Relaxed surfaces of BeSn2CdAs4 (I-4)

Miller indices refer to the conventional cell with roughly a = 5.8 Å, c = 11.6 Å. A slab's termination, or an adsorbate's site, needn't be the most stable one. Unless it was free, the lattice is the bulk crystal's, which may come from another functional.

A (211) slab (20 As, 5 Be, 5 Cd and 10 Sn atoms), relaxed in r2SCAN+rVV10 with the first 15 atoms held:
40
Lattice="7.1643 0 0 0.0817 10.9077 0 0 0 26.928" pbc="T T F"
As 2.644 2.254 11.274
Sn 3.664 8.582 11.634
As 1.185 9.214 12.12
Sn 2.443 4.687 12.269
As 7.204 5.691 12.682
Cd 1.221 0.793 12.904
As 5.902 1.59 13
Be 0.082 7.806 13.539
As 5.086 8.492 13.814
Sn 6.025 3.912 14.173
As 3.545 4.544 14.659
Sn 4.803 0.018 14.808
As 2.401 1.022 15.221
Cd 3.664 7.031 15.443
As 1.18 7.828 15.539
Sn 4.95 4.14 7.428
As 2.276 4.236 7.508
As 0.902 0.097 7.783
As 0.109 7.019 8.328
Cd 3.341 10.477 8.409
Be 1.954 5.986 8.881
Sn 1.221 2.427 9.046
As 5.875 2.93 9.602
Sn 0.205 9.235 9.641
Cd 6.179 5.532 10.224
As 5.029 10.363 10.26
As 3.574 6.246 10.459
Be 4.788 1.624 11.035
Be 2.513 3.12 16.156
As 0.305 3.75 16.434
Sn 1.298 10.101 16.786
Sn 0.296 6.244 17.315
As 5.913 10.793 17.258
Cd 5.544 2.497 17.678
As 5.083 7.126 17.774
Be 4.536 9.198 18.058
As 3.135 3.01 18.405
Sn 3.391 5.5 18.712
As 2.538 9.424 19.017
As 1.578 7.194 19.513

A (103) slab (32 As, 8 Be, 8 Cd and 16 Sn atoms), relaxed in r2SCAN+rVV10 with the first 22 atoms held:
64
Lattice="10.908 0 0 3.1012 11.2114 0 0 0 27.3617" pbc="T T F"
As 7.191 2.695 11.469
As 8.741 8.301 11.469
Cd 8.663 0.621 12.058
Cd 10.213 6.227 12.058
As 11.15 1.289 12.48
As 12.701 6.895 12.48
Be 3.209 5.147 12.869
Be 4.759 10.753 12.869
As 3.773 0.307 13.256
As 5.324 5.912 13.256
Sn 7.112 4.067 13.681
Sn 8.663 9.673 13.681
As 9.434 5.086 14.273
As 10.985 10.692 14.273
Sn 11.015 2.988 14.492
Sn 12.566 8.593 14.492
As 2.539 3.982 14.714
As 4.09 9.587 14.714
Cd 4.011 1.908 15.304
Cd 5.561 7.514 15.304
As 6.499 2.576 15.726
As 8.049 8.182 15.726
As 7.94 2.757 7.586
Sn 5.388 2.442 7.897
As 8.524 7.568 7.983
As 0.774 1.458 8.068
As 2.28 7.018 8.054
Sn 9.222 0.743 8.519
Sn 10.707 6.288 8.569
Cd 4.085 5.154 8.744
As 6.847 5.947 9.042
As 4.938 0.108 9.088
Cd 5.461 10.895 9.07
Be 9.179 9.319 9.547
Be 7.85 3.922 9.624
As 11.37 10.058 9.979
As 9.971 4.431 10.156
Sn 0.983 2.704 10.408
Sn 2.416 8.303 10.381
As 3.301 3.838 10.948
As 4.741 9.343 10.998
Sn 4.784 1.659 11.28
Sn 6.354 7.262 11.266
Be 7.955 0.824 16.129
Be 9.395 6.468 16.143
As 11.528 7.216 16.529
As 10.059 1.629 16.554
Sn 2.253 5.223 17.032
Sn 4.057 10.902 17.045
As 4.597 6.284 17.369
As 3.347 0.636 17.507
Sn 6.334 4.399 17.662
Sn 8.055 9.746 17.827
As 10.482 10.829 18.021
As 8.543 5.748 18.147
Cd 12.382 8.963 18.319
Cd 10.205 3.397 18.648
Be 5.257 7.871 18.7
Be 3.445 2.414 18.816
As 1.813 3.917 19.196
As 3.806 9.521 19.224
Sn 7.627 1.844 19.396
As 7.431 7.689 19.404
As 5.385 3.121 19.751

A (121) slab (20 As, 5 Be, 5 Cd and 10 Sn atoms), relaxed in r2SCAN+rVV10 with the first 15 atoms held:
40
Lattice="7.1643 0 0 -0.0817 10.9077 0 0 0 26.536" pbc="T T F"
Cd 1.14 10.115 11.093
As 2.16 3.784 11.446
Be 0 3.101 11.728
As 1.258 7.787 12.269
Sn 5.943 6.996 12.363
As 0.042 0.989 12.592
Sn 4.722 10.89 12.997
As 6.066 4.514 13.144
Cd 3.582 3.877 13.632
As 4.52 8.454 13.985
Be 2.361 7.771 14.267
As 3.701 1.549 14.808
Sn 1.221 0.758 14.902
As 2.403 5.659 15.131
Sn 0 4.652 15.537
As 3.437 10.129 7.309
As 2.697 1.553 7.399
Sn 7.052 1.545 7.577
As 1.491 6.161 7.981
Sn 1.401 8.75 7.99
Cd 6.307 5.52 8.934
As 6.688 10.147 8.935
Be 4.577 9.475 9.258
As 6.146 3.06 9.726
Sn 3.616 2.323 9.752
As 4.717 7.289 10.023
Sn 2.363 6.197 10.461
As 3.602 10.824 10.725
As 1.147 9.168 15.667
Cd 5.742 8.789 16.296
As 6.84 2.182 16.535
Be 4.606 1.498 16.895
As 5.972 6.266 17.224
Sn 3.526 5.278 17.521
Sn 2.785 9.137 17.687
Cd 1.641 2.384 18.104
As 4.82 10.52 18.163
Be 0.515 6.579 18.412
As 4.006 2.954 18.607
As 2.426 7.036 19.235

A (123) slab (40 As, 10 Be, 10 Cd and 20 Sn atoms), relaxed in r2SCAN+rVV10 with the first 28 atoms held:
80
Lattice="13.0054 0 0 2.6011 14.0906 0 0 0 25.209" pbc="T T F"
As 4.35 2.877 10.694
As 5.65 9.922 10.694
Cd 13.005 1.159 10.98
Cd 14.306 8.204 10.98
As 3.188 6.409 11.15
As 4.489 13.454 11.15
Sn 11.705 5.042 11.522
Sn 13.005 12.087 11.522
As 0.852 3.527 11.672
As 2.153 10.573 11.672
Sn 9.104 1.879 12.063
Sn 10.404 8.924 12.063
As 11.118 0.308 12.57
Be 7.803 5.762 12.605
As 12.418 7.353 12.57
Be 9.104 12.807 12.605
As 9.552 4.317 12.86
As 10.853 11.363 12.86
Cd 5.202 2.599 13.146
Cd 6.503 9.645 13.146
As 7.09 0.804 13.316
As 8.39 7.85 13.316
Sn 3.902 6.482 13.687
Sn 5.202 13.527 13.687
As 6.054 4.968 13.838
As 7.355 12.013 13.838
Sn 1.301 3.32 14.229
Sn 2.601 10.365 14.229
Sn 2.724 9.127 6.857
As 4.121 6.815 7.472
As 5.971 12.614 7.639
As 2.637 4.919 8.067
Sn 14.843 13.227 8.218
As 12.537 1.638 8.345
Sn 13.402 6.065 8.331
As 3.828 11.508 8.294
As 13.523 8.619 8.355
Be 11.847 9.958 8.741
Be 10.699 2.723 8.834
Sn 6.296 3.725 8.904
As 11.102 4.976 8.906
As 12.533 12.086 8.891
Cd 9.193 6.795 9.212
Cd 10.689 13.908 9.217
Sn 7.576 10.998 9.295
As 9.81 9.312 9.35
As 8.638 2.295 9.481
Sn 3.84 0.378 9.775
Sn 5.173 7.446 9.846
Be 2.677 4.358 10.4
As 7.142 5.827 10.406
As 8.567 13.085 10.46
Be 3.949 11.384 10.556
Be 12.81 7.317 14.709
As 3.341 1.726 14.758
As 4.629 8.788 14.775
As 1.658 5.86 14.913
As 3.109 12.833 15.079
As 12.799 13.738 15.054
Be 12.163 0.543 15.203
Cd 10.604 4.026 15.335
Cd 11.756 11.24 15.333
As 13.551 9.314 15.43
Sn 7.984 1.084 15.749
As 12.636 2.502 15.936
Sn 9.276 8.09 15.887
As 11.375 6.512 16.202
Sn 6.643 4.821 16.419
Sn 7.962 11.917 16.419
Be 4.643 1.806 16.591
Be 5.926 8.872 16.63
As 8.673 3.278 16.934
Cd 2.953 4.888 16.931
As 9.966 10.375 16.982
Cd 4.5 11.919 16.977
As 6.051 0.199 17.322
As 7.241 7.229 17.338
Sn 13.628 7.423 17.392
As 4.837 3.6 17.905
As 6.297 10.6 18.006

A (102) slab (20 As, 5 Be, 5 Cd and 10 Sn atoms), relaxed in r2SCAN+rVV10 with the first 8 atoms held:
40
Lattice="5.8162 0 0 0 16.5217 0 0 0 23.0254" pbc="T T F"
As 1.302 0.034 11.32
Cd 2.908 2.083 11.511
As 1.601 4.342 11.489
Be 2.908 6.213 11.511
As 1.606 8.088 11.529
Sn 2.908 10.344 11.511
Sn 2.908 14.474 11.511
As 1.307 12.389 11.705
As 1.544 12.112 7.016
As 1.31 4.051 7.102
As 1.236 8.59 7.126
As 1.103 16.432 7.378
Cd 2.475 6.382 7.658
Sn 2.535 14.287 7.808
Sn 2.578 1.957 7.949
Be 2.502 10.276 7.865
As 4.241 10.382 9.273
Cd 0.15 12.382 9.293
Sn 0.023 4.209 9.391
Sn 0.026 8.291 9.382
As 4.526 14.619 9.432
Be 0.018 16.473 9.443
As 4.62 1.873 9.499
As 4.207 6.224 9.612
As 4.303 6.286 13.33
Sn 5.79 4.123 13.554
As 4.571 10.566 13.569
Be 0.068 12.483 13.629
As 4.498 14.295 13.641
Sn 0.069 0.003 13.686
As 4.233 2.043 13.739
Cd 0.134 8.319 13.729
Be 2.506 2.125 15.109
Sn 2.565 6.173 15.206
Sn 2.528 10.5 15.185
Cd 2.45 14.493 15.299
As 1.447 0.325 15.822
As 1.351 3.969 15.8
As 0.948 12.373 15.763
As 1.464 8.3 16.125

A (101) slab (12 As, 3 Be, 3 Cd and 6 Sn atoms), relaxed in r2SCAN+rVV10 with the first 10 atoms held:
24
Lattice="5.8162 0 0 -2.9081 6.5476 0 0 0 29.5477" pbc="T T F"
Cd 2.908 2.628 11.936
As 1.302 0.624 12.401
Sn 0 5.256 13.238
As 4.215 3.338 14.081
Sn 0 1.336 14.541
As 1.606 5.749 15.27
Be 2.908 3.964 15.844
As 1.601 2.182 16.413
Cd 2.908 0.045 17.147
As -1.606 4.588 17.612
As 2.092 3.959 7.646
As -2.088 5.643 8.637
Sn 2.452 1.592 8.775
Sn -0.023 4.107 9.283
As 4.708 1.831 10.054
Be 2.877 6.464 10.634
As 1.548 4.789 11.264
Sn -0.019 2.662 18.41
As 4.256 0.7 19.325
Sn 3.003 5.281 19.812
As 1.666 3.073 20.48
Be 2.6 1.053 20.717
Cd -0.021 4.411 21.77
As -1.629 6.301 21.938

A (113) slab (32 As, 8 Be, 8 Cd and 16 Sn atoms), relaxed in r2SCAN+rVV10 with the first 24 atoms held:
64
Lattice="8.2254 0 0 4.1127 17.0259 0 0 0 25.9845" pbc="T T F"
Sn 4.113 8.085 11.001
Be 8.225 8.085 11.001
As 6.381 14.184 11.441
As 10.07 14.179 11.446
Cd 6.169 11.596 11.709
Sn 10.282 11.596 11.709
As 8.221 0.652 11.829
As 4.117 0.345 12.121
Sn 4.113 15.108 12.418
Be 8.225 15.108 12.418
As 2.268 4.181 12.858
As 5.957 4.176 12.863
Cd 2.056 1.593 13.126
Sn 6.169 1.593 13.126
As 8.221 7.675 13.246
As 4.117 7.368 13.538
Be 4.113 5.105 13.835
Sn 8.225 5.105 13.835
As 5.957 11.198 14.281
As 10.493 11.204 14.275
Sn 6.169 8.616 14.543
Cd 10.282 8.616 14.543
As 8.221 14.697 14.663
As 4.117 14.391 14.955
As 7.858 12.572 7.169
As 2.126 8.64 7.797
As 6.063 8.574 7.842
Be 4.136 9.727 8.162
Cd 10.047 13.411 8.189
As 5.986 16.432 8.186
Sn 8.157 10.169 8.257
As 4.098 12.041 8.328
As 4.035 3.051 8.75
Sn 6.181 13.847 8.786
Be 0.057 0.009 9.346
As 10.364 15.773 9.298
Sn 4.017 0.446 9.506
As 1.878 7.253 9.831
As 7.993 2.183 9.865
As 6.344 7.227 9.9
Sn 1.997 3.965 10.18
Cd 5.86 4.329 10.212
As 4.135 10.765 10.43
As 8.214 10.298 10.864
Be 4.111 12.129 15.231
Sn 8.215 12.144 15.182
As 6.301 1.282 15.744
As 1.998 1.131 15.779
Cd 10.291 15.742 15.858
As 3.872 4.722 16.036
Be 8.307 2.196 16.098
Sn 6.189 15.538 16.174
As 8.297 4.421 16.375
Cd 6.108 5.757 16.83
Sn 4.121 2.271 17.094
As 10.185 8.267 17.153
As 6.318 8.356 17.161
Be 8.315 9.335 17.468
As 4.019 11.825 17.495
Sn 2.057 5.62 17.785
As 8.276 11.625 17.789
Cd 6.173 13.226 17.806
Sn 10.253 13.414 17.813
Sn 4.078 9.291 18.501

A (323) slab (28 As, 7 Be, 7 Cd and 14 Sn atoms), relaxed in r2SCAN+rVV10 with the first 19 atoms held:
56
Lattice="10.908 0 0 -4.7592 12.1997 0 0 0 24.5438" pbc="T T F"
Cd 5.454 2.08 10.643
As 2.22 5.552 10.834
Be 1.551 3.378 11.016
As -1.739 7.207 11.347
Sn 8.555 4.676 11.389
As 5.638 8.417 11.664
As 1.527 9.727 11.71
Sn 4.652 5.974 11.762
Cd 0.748 7.272 12.134
As -2.485 10.745 12.326
Be -3.155 8.57 12.507
As 9.222 0.199 12.838
Sn 3.85 9.868 12.88
As 5.691 1.41 13.155
As 1.581 2.72 13.201
Sn -0.054 11.167 13.253
Cd 0.802 0.265 13.626
As 8.476 3.738 13.817
Be 7.807 1.563 13.998
As 0.073 6.708 7.093
As 4.182 5.333 7.222
Sn 4.199 2.671 7.623
As 7.019 7.548 7.584
Cd -0.48 4.53 8.195
Be 5.974 5.873 8.443
Sn 2.33 6.715 8.479
As -0.691 10.401 8.466
As 6.135 11.688 8.627
Sn -1.605 7.956 8.763
As 6.873 0.634 8.958
Cd 5.565 9.146 9.044
As 2.855 9.209 9.201
Be 1.32 10.795 9.408
As 2.879 2.064 9.84
Sn -2.453 11.7 9.847
Sn 9.16 0.64 10.201
As -0.615 3.084 10.244
As 6.231 4.564 10.24
As 4.445 5.385 14.366
Sn 3.834 2.808 14.452
Sn 0.072 4.135 14.738
Cd 7.008 5.631 14.725
As 0.758 6.686 14.744
As 7.699 8.084 14.732
Be 2.922 6.92 14.957
As 3.665 8.969 15.343
As -0.233 10.726 15.856
Sn -0.974 8.175 16.1
Cd 2.39 11.123 16.119
As -3.963 11.411 16.16
As 7.705 1.424 16.337
Be -1.934 12.164 16.304
Sn 10.197 1.175 16.672
Sn 6.031 8.925 16.654
As 3.123 2.103 16.875
As 0.903 3.178 17.131

A (121) slab (20 As, 5 Be, 5 Cd and 10 Sn atoms), relaxed in r2SCAN+rVV10 with the first 15 atoms held:
40
Lattice="7.1643 0 0 -0.0817 10.9077 0 0 0 26.8479" pbc="T T F"
As 4.52 5.353 11.123
Be 2.361 4.67 11.405
As 3.619 9.356 11.946
Sn 1.14 8.564 12.04
As 2.403 2.557 12.269
Sn 0 1.551 12.675
As 1.262 6.083 12.821
Cd 5.943 5.445 13.309
As 6.881 10.022 13.662
Be 4.722 9.339 13.944
As 6.061 3.118 14.485
Sn 3.582 2.326 14.579
As 4.763 7.227 14.808
Sn 2.361 6.22 15.214
As 3.623 10.753 15.361
As 4.51 4.571 7.248
As 4.076 6.997 7.511
As 2.262 0.57 8.169
Sn 2.492 3.101 8.211
Cd 1.669 7.207 8.478
Be 0.394 0.208 9.282
Sn 5.848 3.887 9.489
As 1.096 4.83 9.481
As 0.02 8.864 9.649
Sn 4.731 7.729 10.051
As 5.988 1.396 10.275
Cd 3.419 0.726 10.631
Cd 1.126 10.237 15.891
As 2.137 3.796 16.248
Be 7.062 3.108 16.518
As 1.113 7.788 16.89
Sn 5.809 6.821 17.232
As 7.156 1.015 17.432
Sn 4.734 0.032 17.804
Be 2.809 8.066 18.126
Cd 3.898 3.493 18.223
As 6.284 4.458 18.153
As 4.707 8.517 18.954
As 3.531 1.358 19.717
Sn 0.944 1.811 19.776

A (101) slab (24 As, 6 Be, 6 Cd and 12 Sn atoms), relaxed in r2SCAN+rVV10 with the first 22 atoms held:
48
Lattice="7.1643 0 0 -2.4426 10.631 0 0 0 30.0131" pbc="T T F"
As 3.705 2.967 11.668
As -1.098 8.282 11.668
Cd 1.221 2.64 12.401
Cd 3.582 7.955 12.401
As 0.042 4.921 12.866
As 2.403 10.237 12.866
Sn 4.803 4.231 13.704
Sn 0 9.546 13.704
As 1.34 1.157 14.546
As 3.701 6.472 14.546
Sn 6.025 0.506 15.007
Sn 1.221 5.822 15.007
As 4.602 2.562 15.735
As -0.201 7.878 15.735
Be 2.443 2.097 16.309
Be 4.803 7.413 16.309
As 1.344 4.015 16.879
As 3.705 9.331 16.879
Cd 6.025 3.688 17.612
Cd 1.221 9.004 17.612
As 2.484 0.654 18.078
As 4.845 5.97 18.078
As 2.248 4.149 7.577
Cd 3.478 1.968 7.959
As 5.283 7.857 8.004
Sn -0.274 3.315 8.214
Sn 2.456 8.127 8.268
As -1.326 5.8 9.344
As 1.481 10.524 9.343
Sn -1.118 9.916 9.664
Sn 3.419 4.841 9.846
As -0.114 1.497 10.348
As 2.033 6.879 10.583
Be 4.913 1.054 11.083
Be -0.07 6.401 11.149
Sn 2.473 5.248 18.938
Sn -2.35 10.594 18.864
As 6.128 2.151 19.744
As 1.239 7.453 19.768
Sn 3.602 1.611 20.298
Sn -1.226 6.678 20.311
As 4.508 8.864 20.889
Be 0.117 3.563 20.997
As 2.43 3.823 21.144
Be 2.262 8.879 21.102
As 5.838 4.812 22.052
Cd -0.747 9.907 22.149
As 1.625 10.616 22.326

A (116) slab (48 As, 12 Be, 12 Cd and 24 Sn atoms), relaxed in r2SCAN+rVV10 with the first 38 atoms held:
96
Lattice="8.2254 0 0 0 27.3233 0 0 0 24.9793" pbc="T T F"
As 0.004 7.281 10.593
As 0.004 20.943 10.593
As 5.957 0.743 10.725
As 2.268 0.75 10.722
As 2.268 14.412 10.722
As 5.957 14.405 10.725
Sn 0 1.324 11.938
Be 4.113 1.324 11.938
Sn 2.056 8.155 11.938
Cd 6.169 8.155 11.938
Sn 0 14.985 11.938
Be 4.113 14.985 11.938
Sn 2.056 21.816 11.938
Cd 6.169 21.816 11.938
As 8.221 3.949 12.178
As 8.221 17.611 12.178
As 4.117 3.567 12.359
As 4.117 17.229 12.359
As 1.845 10.691 12.491
As 6.381 10.698 12.488
As 1.845 24.352 12.491
As 6.381 24.359 12.488
Cd 2.056 4.44 13.704
Sn 6.169 4.44 13.704
Be 0 11.271 13.704
Sn 4.113 11.271 13.704
Cd 2.056 18.102 13.704
Sn 6.169 18.102 13.704
Be 0 24.933 13.704
Sn 4.113 24.933 13.704
As 4.109 0.235 13.944
As 4.109 13.897 13.944
As 0.004 13.514 14.125
As 0.004 27.176 14.125
As 2.268 6.983 14.254
As 5.957 6.976 14.257
As 2.268 20.645 14.254
As 5.957 20.638 14.257
As 2.163 6.849 7.369
As 6.102 6.987 7.438
Be 4.099 7.856 8.148
Sn 1.941 2.055 8.252
Sn 0.05 8.362 8.272
As 8.168 11.08 8.366
As 4.123 24.855 8.546
As 6.377 18.649 8.623
As 8.138 25.077 8.574
Cd 7.318 2.227 8.777
As 6.399 4.986 8.824
Sn 1.243 15.931 8.794
As 1.947 18.371 8.767
Sn 0.963 22.75 8.802
As 1.947 4.91 8.939
Cd 6.535 16.146 8.919
As 4.024 10.142 9.05
Be 3.561 22.869 9.061
Sn 6.159 11.59 10.012
Cd 1.942 11.692 10.005
Sn 4.2 18.667 10.059
Be 8.207 18.721 10.054
Cd 2.094 25.538 10.06
Sn 6.078 25.456 10.104
Be 0.045 5.158 10.197
Sn 4.217 5.173 10.23
As 4.138 8.038 10.417
As 4.125 21.294 10.475
Cd 6.178 14.471 15.39
Sn 2.125 0.507 15.544
Sn 0.028 7.546 15.494
Be 4.025 7.537 15.513
Be 4.048 21.078 15.502
Sn 0.032 21.162 15.517
Cd 6.146 0.625 15.562
Sn 2.1 13.994 15.627
As 8.149 10.195 15.77
As 8.185 23.845 15.768
As 4.017 23.322 15.888
As 1.863 3.082 16.042
As 4.202 9.864 16.014
As 1.885 16.614 16.05
As 6.441 3.317 16.122
As 6.433 16.987 16.171
Cd 2.114 11.304 16.573
Sn 6.119 11.548 16.622
Be 0.194 4.338 16.716
Sn 4.031 4.325 16.719
Be 0.243 17.903 16.755
Sn 4.003 17.893 16.804
Sn 5.971 24.637 16.87
Cd 2.083 24.682 16.985
As 3.251 6.599 17.574
As 3.257 20.194 17.587
As 0.774 6.263 17.676
As 0.784 19.846 17.688
As 5.301 26.876 17.927
As 2.859 26.936 17.965

A (114) slab (20 As, 5 Be, 5 Cd and 10 Sn atoms), relaxed in r2SCAN+rVV10 with the first 16 atoms held:
40
Lattice="8.2254 0 0 4.1127 10.103 0 0 0 25.1494" pbc="T T F"
As 8.221 6.033 10.55
Be 4.113 3.406 10.772
Sn 8.225 3.406 10.772
As 4.117 5.689 10.795
Sn 6.169 6.784 11.966
Cd 10.282 6.784 11.966
As 5.957 9.377 12.068
As 10.493 9.384 12.063
As 4.109 2.685 12.938
Sn 4.113 0.058 13.16
Be 8.225 0.058 13.16
As 8.229 2.34 13.183
Sn 2.056 3.435 14.354
Cd 6.169 3.435 14.354
As 6.381 6.035 14.452
As 10.07 6.029 14.456
As 6.376 6.511 6.901
As 10.194 6.372 7.042
Sn 9.445 3.975 7.471
Cd 6.505 4.089 7.689
As 4.046 9.442 7.992
Be 8.219 6.661 8.312
Sn 4.212 6.838 8.373
As 8.085 8.784 8.897
Cd 1.877 0.143 9.516
Sn 10.294 10.027 9.505
As 2.284 2.762 9.578
As 5.923 2.554 9.683
As 3.92 9.448 15.324
Sn 4.154 6.832 15.547
Be 8.123 6.842 15.563
As 8.287 9.118 15.602
Cd 2.017 0.233 16.307
As 5.957 2.388 16.859
As 2.283 2.804 16.953
Sn 10.305 9.798 17.234
Be 4.359 3.827 17.315
Sn 8.042 3.83 17.338
As 7.341 6.238 17.767
As 4.871 5.911 17.919

A (114) slab (20 As, 5 Be, 5 Cd and 10 Sn atoms), relaxed in r2SCAN+rVV10 with the first 16 atoms held:
40
Lattice="8.2254 0 0 4.1127 10.103 0 0 0 25.1494" pbc="T T F"
As 8.221 6.033 10.55
Be 4.113 3.406 10.772
Sn 8.225 3.406 10.772
As 4.117 5.689 10.795
Sn 6.169 6.784 11.966
Cd 10.282 6.784 11.966
As 5.957 9.377 12.068
As 10.493 9.384 12.063
As 4.109 2.685 12.938
Sn 4.113 0.058 13.16
Be 8.225 0.058 13.16
As 8.229 2.34 13.183
Sn 2.056 3.435 14.354
Cd 6.169 3.435 14.354
As 6.381 6.035 14.452
As 10.07 6.029 14.456
As 6.342 6.448 6.887
As 10.138 6.427 7.047
Sn 9.403 4.018 7.468
Cd 6.441 4.043 7.686
As 4.059 9.43 7.995
Be 8.139 6.679 8.338
Sn 4.186 6.822 8.367
As 8.107 8.843 8.777
Cd 1.896 0.151 9.512
Sn 10.303 10.004 9.52
As 2.273 2.775 9.556
As 5.927 2.529 9.699
As 3.938 9.448 15.326
Sn 4.155 6.831 15.55
Be 8.122 6.845 15.565
As 8.302 9.12 15.602
Cd 2.031 0.229 16.318
As 5.963 2.388 16.859
As 2.292 2.805 16.953
Sn 10.317 9.799 17.235
Be 4.368 3.832 17.317
Sn 8.049 3.832 17.336
As 7.346 6.24 17.769
As 4.877 5.915 17.923
